Relaxed structures from a DFT study of Sn(NMe2)4 adsorbed on α-cristobalite SiO2(101) with 2.4 OSiMe3 and 2.4 OH per nm²

They can include metastable forms and reference structures, such as a clean host or a free molecule. Learned potentials proposed many of the starting structures, and made any amorphous part.

The free adsorbate (C8H24N4Sn), relaxed in r2SCAN+rVV10:
37
C8H24N4Sn
Sn 0.049 0.06 -0.002
C -2.082 2.099 0.541
N -1.112 1.662 -0.442
C -1.511 1.956 -1.801
H -3.068 1.62 0.424
H -2.238 3.183 0.463
H -1.726 1.893 1.552
H -0.76 1.596 -2.504
H -1.609 3.042 -1.938
H -2.482 1.509 -2.075
C -0.429 -1.351 -2.651
N 0.567 -0.752 -1.788
C 1.859 -1.397 -1.895
H -1.402 -0.872 -2.514
H -0.558 -2.432 -2.479
H -0.146 -1.225 -3.705
H 2.237 -1.32 -2.924
H 2.584 -0.91 -1.24
H 1.832 -2.469 -1.637
C -0.976 -0.891 2.672
N -0.684 -1.311 1.316
C -1.614 -2.31 0.834
H -0.875 -1.742 3.36
H -0.273 -0.12 2.992
H -1.998 -0.496 2.795
H -1.569 -3.205 1.468
H -1.356 -2.616 -0.182
H -2.663 -1.969 0.831
C 2.26 2.016 0.583
N 1.626 0.79 1.017
C 2.522 -0.097 1.725
H 1.539 2.651 0.064
H 3.115 1.841 -0.091
H 2.639 2.576 1.448
H 2.008 -1.021 1.999
H 2.88 0.377 2.65
H 3.414 -0.365 1.135
